Relaxed structures: amorphous Al63Mg21Zr16 oxide

A learned potential made each cell by melting and quenching, and DFT then relaxed it at 0 K.

A cell of the glass, with its volume free (Al26Mg9O60Zr6), relaxed in r2SCAN+rVV10:
101
Lattice="10.2919 0 0 0 10.2919 0 0 0 10.2919" pbc="T T T"
Zr 7.658 3.122 0.049
Al 3.734 2.654 0.058
O 5.406 9.404 0.148
Al 5.223 5.069 0.247
O 2.044 2.01 0.437
Al 0.643 7.443 0.367
O 1.193 5.731 0.503
O 1.615 8.88 0.452
Al 10.095 4.699 0.633
O 9.937 2.965 0.652
Al 3.907 10.108 0.669
Zr 6.544 7.939 0.765
Mg 8.842 0.455 0.929
O 3.702 4.258 0.87
O 4.912 6.684 0.966
O 4.496 1.471 1.093
O 6.87 4.819 1.056
Mg 6.297 0.616 1.382
O 7.769 9.345 1.652
O 0.369 0.502 1.766
O 7.678 2.082 1.88
Al 0.903 2.22 1.887
O 10.15 7.729 2.025
O 9.418 5.281 2.152
O 3.266 9.504 2.192
Al 7.671 5.367 2.497
Mg 3.751 6.474 2.587
Zr 1.32 9.154 2.62
Mg 4.045 3.249 2.738
O 7.037 6.984 2.795
O 5.626 10.098 3.004
O 2.233 2.584 3.062
O 10.095 2.722 3.256
Al 0.326 6.141 3.294
O 1.898 7.091 3.301
Mg 8.308 8.525 3.348
Al 8.384 2.61 3.417
O 4.714 5.049 3.477
O 7.602 4.184 3.836
Al 4.18 9.579 3.821
O 4.457 7.791 4.046
O 5.291 2.588 4.167
Al 6.063 7.147 4.337
Mg 6.224 0.855 4.436
O 8.085 1.234 4.444
Al 1.141 2.964 4.448
O 1.022 4.87 4.422
O 9.22 6.516 4.491
O 2.347 9.567 4.459
O 9.739 9.197 4.736
Al 5.622 4.294 4.776
Mg 2.775 7.612 5.142
O 7.06 8.441 5.051
O 6.606 5.781 5.341
Al 9.379 0.604 5.395
O 0.713 1.267 5.359
Al 8.331 5.127 5.386
O 4.715 0.114 5.47
O 9.244 3.579 5.748
Al 9.691 7.69 5.73
Mg 4.2 2.153 5.772
O 2.373 3.328 5.791
Al 1.849 5.135 6.013
O 3.365 6.007 6.143
Al 1.858 10.279 6.078
O 0.971 7.069 6.248
O 5.161 3.822 6.406
Al 6.879 8.402 6.795
O 2.892 8.827 6.811
O 2.881 1.154 6.957
O 8.692 0.651 7.052
O 8.777 5.612 7.078
O 5.291 7.835 7.244
O 8.653 8.135 7.179
Al 2.1 2.734 7.477
O 0.754 9.566 7.483
Al 4.201 6.527 7.614
Zr 4.487 9.993 7.57
O 5.426 1.674 7.746
Zr 9.583 3.65 7.668
O 1.261 4.526 7.655
Al 1.579 7.877 7.774
O 6.597 9.818 7.757
Al 9.346 9.597 7.999
Al 7.148 1.188 8.111
Al 5.118 3.513 8.105
O 7.787 2.911 8.245
O 0.646 2.068 8.265
Al 8.834 6.532 8.588
O 2.777 6.912 8.63
O 3.341 3.217 8.668
O 4.905 5.321 8.719
O 0.093 7.399 8.956
O 3.228 0.035 9.303
Mg 2.516 5.127 9.411
O 9.068 4.904 9.496
O 7.563 7.257 9.533
Zr 1.231 0.513 9.637
O 9.637 10.07 9.615
O 5.634 3.309 9.842
O 7.378 1.132 9.915

A cell of the glass, with its volume free (Al26Mg8O61Zr7), relaxed in r2SCAN+rVV10:
102
Lattice="10.2603 0 0 0 10.2603 0 0 0 10.2603" pbc="T T T"
Mg 6.53 7.004 0.108
Al 3.821 7.887 0.174
O 0.073 9.43 0.445
Al 5.403 2.492 0.488
O 8.09 8.239 0.727
O 3.562 2.239 0.764
Al 9.93 3.031 0.985
O 9.665 5.959 0.985
Mg 7.224 9.974 1.161
O 0.603 1.484 1.34
O 5.571 4.088 1.263
Al 4.083 4.993 1.302
O 4.596 6.685 1.289
O 3.302 9.121 1.296
O 6.171 1.425 1.661
O 1.846 6.707 1.71
Al 8.756 7.098 1.908
Mg 4.591 0.201 2.038
O 8.488 3.291 2.046
O 7.141 6.315 2.023
Al 0.122 10.145 2.08
O 0.715 3.975 2.194
O 5.915 8.991 2.177
Mg 2.196 2.619 2.38
Al 2.336 8.291 2.477
O 8.716 0.045 2.626
O 3.292 4.442 2.834
Zr 6.905 4.384 2.815
Mg 7.64 1.629 3.099
Al 2.037 5.659 3.17
O 1.311 9.493 3.22
Zr 5.674 7.403 3.251
O 9.512 7.892 3.254
Al 9.824 4.128 3.57
O 4.077 0.555 3.815
O 2.795 7.249 3.885
O 5.488 5.398 4.017
O 8.425 5.128 4.052
O 1.879 2.248 4.245
O 6.418 2.947 4.219
Al 8.426 9.213 4.175
O 0.785 5.336 4.332
O 9.394 2.587 4.395
O 7.381 7.733 4.508
O 7.259 0.315 4.637
Mg 0.593 8.05 4.693
O 4.892 8.378 4.753
Al 2.817 0.919 4.991
Zr 4.465 3.855 4.982
Al 8.117 6.321 5.294
Zr 5.433 0.025 5.494
Al 0.504 2.268 5.487
O 9.619 9.323 5.53
Mg 7.756 2.105 5.73
Al 3.441 7.854 5.65
O 4.118 1.912 5.905
O 2.98 4.861 5.878
Al 1.177 5.446 6.12
O 3.285 9.657 6.094
O 1.747 7.323 6.171
O 1.465 0.953 6.266
O 9.609 6.337 6.313
O 0.582 3.758 6.462
O 9.475 1.6 6.815
O 7.134 6.05 6.773
O 5.287 4.041 6.861
O 6.294 1.26 6.995
O 4.292 6.918 6.958
O 5.96 8.977 7.05
Al 10.157 10.191 6.959
O 7.842 3.299 7.266
Al 4.859 2.252 7.627
Al 2.509 0.309 7.656
Al 5.97 7.279 7.668
Al 8.743 6.468 7.885
O 1.291 9.301 7.853
Al 6.733 4.472 8.001
Zr 3.69 5.195 7.977
O 1.549 5.615 7.971
Al 1.461 7.561 7.964
Zr 9.701 3.392 8.08
O 3.369 3.162 8.206
O 4.136 0.601 8.351
Mg 7.615 1.437 8.53
O 9.251 10.066 8.541
O 7.654 7.649 8.608
Al 5.553 9.79 8.57
O 8.565 4.967 8.79
O 5.678 5.73 8.847
O 10.142 7.274 8.86
O 1.582 1.374 8.961
O 5.951 2.858 9.087
O 2.544 7.314 9.392
O 5.16 8.242 9.382
Al 9.027 8.586 9.531
O 6.722 0.173 9.631
O 9.172 2.097 9.745
Al 2.467 2.835 9.672
Al 0.154 0.694 9.778
O 0.771 3.74 9.866
O 3.037 4.749 10.166
Zr 1.043 5.844 10.218

A cell of the glass, with its volume free (Al26Mg9O62Zr7), relaxed in r2SCAN+rVV10:
104
Lattice="10.3353 0 0 0 10.3353 0 0 0 10.3353" pbc="T T T"
Al 1.829 3.986 0.085
Mg 1.853 8.791 0.074
O 8.758 3.694 0.236
O 8.703 6.151 0.364
Al 3.916 0.602 0.495
Zr 4.582 7.899 0.698
Al 9.568 9.495 0.809
Al 0.094 6.59 0.887
O 8.948 1.14 1.138
O 3.288 4.445 1.097
Mg 7.578 7.599 1.11
O 0.806 10.304 1.146
O 3.272 9.324 1.347
Mg 6.838 1.592 1.443
Al 1.011 1.824 1.399
Al 5.129 4.531 1.547
O 5.317 0.462 1.643
O 2.761 1.496 1.588
Al 8.473 4.753 1.692
O 1.039 3.623 1.799
O 1.513 6.965 1.982
O 9.193 8.27 2.142
O 4.391 6.259 2.153
O 5.856 3.082 2.303
O 6.913 5.445 2.285
Al 2.682 5.666 2.26
O 6.09 8.241 2.484
O 9.812 5.613 2.608
Al 9.018 1.547 2.865
Zr 2.267 0.078 3.044
O 8.632 3.337 3.085
O 0.356 1.709 3.157
O 7.452 0.989 3.32
Zr 5.691 10.069 3.453
Zr 0.462 3.953 3.709
Zr 10.264 7.526 3.723
O 2.294 4.938 3.824
Zr 5.872 6.508 3.765
O 0.786 9.404 3.796
O 3.823 9.475 4.043
Zr 6.797 3.173 4.24
O 5.203 4.562 4.321
O 2.505 1.659 4.351
Mg 3.883 2.939 4.454
O 5.406 1.664 4.741
O 4.353 7.104 5.049
O 7.202 7.023 5.137
O 9.203 8.75 5.106
O 9.866 6.133 5.294
O 1.586 7.632 5.271
Mg 3.406 5.453 5.416
O 6.305 9.516 5.365
Al 3.141 8.592 5.52
O 0.804 3.365 5.672
Al 1.497 1.499 5.804
O 7.639 4.501 5.758
Al 0.459 9.382 5.804
O 10.19 0.773 6.027
O 7.558 2.015 6.034
Al 7.745 8.73 6.038
O 2.123 10.067 6.055
Al 6.194 0.801 6.225
O 3.43 3.661 6.215
Al 8.347 6.045 6.393
Al 0.63 6.772 6.656
Mg 5.488 7.356 6.738
O 2.085 5.783 7.034
Al 1.892 3.88 7.079
O 3.889 8.41 7.148
Al 8.933 1.178 7.175
Al 7.462 3.522 7.231
O 4.81 0.673 7.293
O 0.206 8.391 7.299
O 7.641 10.228 7.31
O 7.58 7.553 7.398
O 1.898 2.04 7.506
Mg 3.978 2.453 7.694
O 5.854 3.103 7.782
O 9.723 5.932 7.768
O 4.862 5.927 7.938
O 8.868 2.777 8.073
Al 3.883 9.808 8.16
O 7.589 5.003 8.352
Al 3.181 5.922 8.508
Mg 9.173 8.091 8.674
O 9.804 0.67 8.821
Al 1.197 1.099 8.836
O 2.658 4.2 8.794
Al 6.146 5.638 9.101
Mg 6.793 10.071 9.163
O 2.464 10.251 9.166
Al 9.22 5.047 9.308
Al 5.781 2.756 9.474
O 4.916 9.538 9.635
O 4.289 1.926 9.698
O 7.086 1.629 9.823
Al 8.922 2.062 9.813
O 3.131 7.143 9.82
O 0.951 2.39 10.025
O 0.617 5.273 10.087
O 5.754 4.342 10.241
O 6.14 7.025 10.17
O 0.115 8.091 10.211
O 8.093 9.104 10.187

A cell of the glass, with its volume free (Al26Mg9O60Zr6), relaxed in r2SCAN+rVV10:
101
Lattice="10.5614 0 0 0 10.5614 0 0 0 10.5614" pbc="T T T"
O 5.906 3.641 0.031
Al 9.898 5.888 0.014
O 2.415 8.88 0.227
O 8.712 4.625 0.434
O 7.872 8.077 0.513
O 7.545 1.873 0.741
O 2.551 2.923 0.817
Al 3.412 7.471 0.808
O 2.926 5.747 0.907
O 6.191 5.919 0.915
O 0.007 2.338 1.028
O 4.875 8.387 1.134
Al 1.522 1.391 1.204
O 0.06 6.924 1.203
Al 6.399 7.616 1.349
O 0.391 10.127 1.433
O 3.031 0.358 1.698
Zr 7.107 4.152 1.683
Al 2.538 4.354 1.84
Mg 9.419 8.523 1.827
Al 1.936 9.437 2
O 0.878 4.687 2.537
O 2.388 7.747 2.483
O 8.005 9.815 2.514
Al 10.542 3.15 2.642
Zr 7.968 1.27 2.814
O 6.243 2.422 2.752
O 8.797 3.274 2.763
Al 0.865 6.562 2.831
O 1.317 1.903 3.1
Mg 3.423 1.897 3.087
O 6.774 7.541 3.077
O 3.44 3.934 3.286
O 6.393 4.758 3.464
O 10.052 7.466 3.549
Al 6.89 9.174 3.793
O 1.945 9.829 3.771
O 9.601 1.138 4.051
Al 0.715 0.516 4.238
Al 6.147 6.322 4.165
O 4.405 6.506 4.194
O 5.024 9.32 4.222
O 6.949 0.418 4.428
Al 5.83 3.157 4.353
O 1.936 6.27 4.498
Zr 3.242 8.207 4.492
O 4.585 1.782 4.633
Al 3.434 5.048 4.693
Al 5.318 0.301 5.126
Al 9.535 7.982 5.111
O 7.876 8.679 5.235
O 10.356 9.557 5.35
Mg 8.633 10.544 5.425
O 4.948 4.253 5.547
O 7.258 3.263 5.567
O 6.915 6.261 5.753
O 1.305 0.954 5.884
Mg 1.055 5.657 6.143
O 2.395 8.899 6.23
O 2.709 4.384 6.285
Al 6.546 4.678 6.335
O 10.115 7.008 6.433
Mg 8.92 2.794 6.463
O 0.069 3.947 6.474
Mg 1.785 2.626 6.608
Al 0.999 9.932 6.571
O 4.617 7.586 6.674
O 5.501 10.396 6.744
Mg 6.601 7.976 6.857
O 8.758 0.968 6.971
Al 4.154 3.804 7.291
O 3.828 2.064 7.675
O 5.804 4.352 7.869
O 1.7 6.716 7.966
Al 0.121 7.535 7.996
Zr 3.357 8.13 7.954
Al 4.912 0.676 8.135
Al 0.117 3.921 8.244
O 7.789 9.079 8.188
O 0.588 9.252 8.155
Al 8.078 0.236 8.357
O 9.027 3.348 8.446
O 1.37 2.768 8.515
O 6.665 6.756 8.738
O 6.567 1.093 8.873
O 3.99 9.856 8.859
O 3.589 4.203 9.033
O 9.533 7.087 9.247
Al 7.912 7.801 9.361
Al 2.852 2.492 9.526
Mg 2.3 5.581 9.538
O 9.296 0.579 9.628
O 0.46 4.942 9.62
Zr 5.409 5.429 9.605
O 3.907 6.905 9.559
Mg 0.433 10.131 9.923
O 1.926 0.851 10.041
O 4.399 1.376 10.14
Zr 9.153 2.503 10.226
Al 6.037 1.94 10.321
Al 3.397 10.406 10.483

A cell of the glass, with its volume free (Al26Mg8O61Zr7), relaxed in r2SCAN+rVV10:
102
Lattice="10.4887 0 0 0 10.4887 0 0 0 10.4887" pbc="T T T"
O 0.637 0.718 0.035
Zr 6.494 5.866 0.321
O 1.93 7.781 0.32
O 7.708 7.498 0.569
Al 10.002 9.91 0.636
O 8.549 0.275 0.849
O 2.575 2.883 0.813
O 10.309 3.503 0.831
Al 3.071 6.411 0.759
O 3.702 10.012 0.822
O 5.77 2.06 1.02
Al 8.593 3.168 1.025
Al 0.964 2.178 1.116
O 4.515 4.551 1.344
O 7.246 4.269 1.402
O 6.354 10.156 1.529
O 2.182 5.474 2.064
O 3.744 7.499 2.078
Zr 2.275 8.93 2.077
O 0.253 9.328 2.099
Zr 4.747 0.679 2.249
Al 5.741 3.498 2.179
Al 3.006 3.825 2.323
Mg 7.34 8.188 2.375
Al 7.717 0.461 2.471
O 8.29 2.162 2.568
O 6.304 6.354 2.562
O 1.046 1.784 2.793
O 4.266 2.592 2.982
Al 4.921 7.187 3.285
O 8.394 9.653 3.432
O 3.323 10.127 3.424
O 1.519 7.714 3.572
O 6.311 0.837 3.712
O 8.692 7.023 3.681
O 5.784 8.612 3.678
O 6.323 3.937 3.851
Al 7.42 5.621 3.859
Al 2.119 5.975 3.858
Zr 10.067 8.423 3.937
O 2.605 4.176 4.008
Al 7.75 2.888 4.1
O 8.751 4.36 4.134
Al 0.996 1.569 4.492
O 3.947 6.414 4.554
Al 6.356 9.85 4.718
O 0.212 10.468 4.958
O 0.847 5.701 5.064
Al 3.422 10.384 5.148
O 2.666 1.504 5.241
Al 10.06 4.524 5.281
Zr 3.723 3.395 5.449
O 6.719 6.362 5.352
O 7.898 1.87 5.517
O 0.243 2.825 5.59
Mg 8.924 0.305 5.948
Al 5.089 6.353 5.94
O 5.001 10.121 5.88
O 7.517 9.391 5.968
O 10.213 8.131 6.075
O 2.4 9.307 6.065
Mg 8.329 7.137 6.308
O 5.029 2.263 6.644
O 9.312 5.381 6.64
Al 0.667 9.579 6.561
Al 6.773 1.983 6.838
O 2.449 3.863 6.804
O 4.708 4.89 6.794
Mg 0.577 6.338 6.971
O 4.71 7.603 7.151
Al 1.097 2.878 7.25
O 10.084 0.269 7.478
Al 3.09 8.555 7.507
O 7.065 3.494 7.603
Zr 6.263 9.142 7.657
O 6.844 0.682 8.011
Mg 3.84 1.179 8.005
O 1.918 1.5 8.011
Al 5.404 3.758 8.026
O 2.212 7.077 7.959
O 7.746 7.811 8.088
Mg 8.706 4.26 8.248
O 1.42 9.316 8.344
O 0.078 3.607 8.417
Mg 3.854 6.082 8.524
O 4.052 9.683 8.502
Al 0.767 0.458 8.771
O 4.477 2.602 9.116
O 10.401 6.449 9.058
Al 0.974 7.846 9.326
O 5.248 4.897 9.378
Al 8.718 7.259 9.543
O 8.014 5.538 9.57
O 6.214 9.426 9.664
Mg 0.674 4.716 9.903
O 2.685 5.156 9.926
O 9.909 8.694 9.901
O 8.089 2.47 9.983
Al 4.57 9.005 10.139
Zr 6.928 0.904 10.176
O 4.512 7.218 10.192
Al 3.848 3.788 10.264

A cell of the glass, with its volume free (Al26Mg9O60Zr6), relaxed in r2SCAN+rVV10:
101
Lattice="10.2682 0 0 0 10.2682 0 0 0 10.2682" pbc="T T T"
O 7.093 9.268 0.028
Al 3.763 10.112 0.097
Al 2.493 5.062 0.212
Al 1.596 8.039 0.16
Al 4.577 6.879 0.329
O 2.814 3.26 0.627
Al 8.052 6.478 0.552
O 8.139 4.667 0.745
Al 6.579 3.772 0.871
O 0.951 5.201 1.109
O 6.307 6.626 1.085
O 4.347 8.503 1.093
O 4.709 0.86 1.223
O 7.346 2.105 1.164
O 3.715 5.732 1.393
O 0.132 2.294 1.711
Mg 6.248 8.756 1.665
Mg 9.695 4.135 1.757
O 9.058 7.243 1.796
Al 1.958 2.475 1.919
O 1.703 7.93 1.909
O 5.852 4.289 2.308
O 2.342 0.797 2.41
Mg 3.606 7.401 2.808
Al 6.865 1.693 2.875
Al 6.389 5.959 2.859
Zr 0.747 6.318 2.907
Mg 1.275 9.519 2.864
O 9.623 9.891 2.887
Al 9.793 1.361 3.146
O 6.405 10.251 3.052
O 6.961 7.789 3.208
Zr 4.204 0.592 3.266
Mg 4.048 4.547 3.297
Al 8.712 8.302 3.341
O 2.456 3.311 3.384
O 9.93 4.706 3.534
O 8.315 2.117 3.776
O 5.432 2.153 3.778
O 4.94 6.275 3.808
O 2.341 6.41 4.017
O 4.382 9 3.971
O 7.316 5.263 4.243
O 9.661 7.102 4.315
Al 6.225 8.946 4.445
O 0.55 1.577 4.598
O 1.479 9.105 4.741
Al 2.01 2.577 4.932
Al 8.962 5.464 4.868
O 8.095 9.169 4.945
O 3.424 1.482 5.269
O 4.5 4.059 5.338
Al 8.474 2.549 5.519
Mg 2.649 7.659 5.526
Al 5.157 2.383 5.569
Zr 5.862 5.839 5.731
O 6.163 7.832 5.854
Zr 0.22 9.996 5.937
O 9.416 3.951 5.959
O 5.629 0.534 6.129
O 6.853 2.714 6.215
O 8.822 1.061 6.415
O 1.887 3.671 6.366
O 8.156 6.314 6.366
Al 7.956 8.103 6.371
O 3.964 6.063 6.687
Al 3.52 4.336 6.925
Al 7.185 0.649 7.035
O 3.68 8.739 7.028
O 1.593 0.406 7.147
O 9.644 8.435 7.069
Zr 3.741 0.375 7.239
O 1.806 7.138 7.218
Al 0.363 3.959 7.326
O 4.592 2.779 7.472
O 6.324 5.009 7.547
O 7.332 9.222 7.684
Al 0.286 7.143 7.946
Al 6.395 3.266 8.017
Al 8.103 5.477 7.984
O 10.014 5.476 7.989
Al 3.447 7.191 7.981
O 8.11 3.758 8.527
O 7.106 1.542 8.583
O 0.359 2.771 8.66
O 3.054 4.468 8.75
O 5.063 7.274 8.93
Al 6.153 8.642 8.89
Mg 1.239 0.866 9.025
O 4.969 9.993 8.988
O 3.185 1.346 9.11
O 7.935 6.886 9.109
Mg 8.832 8.954 9.265
O 9.606 0.455 9.448
Al 3.811 2.967 9.382
Zr 8.935 2.248 9.608
O 0.14 7.82 9.553
O 2.751 6.865 9.71
O 5.56 3.32 9.766
O 2.107 9.65 10.088
Mg 6.229 0.878 10.201
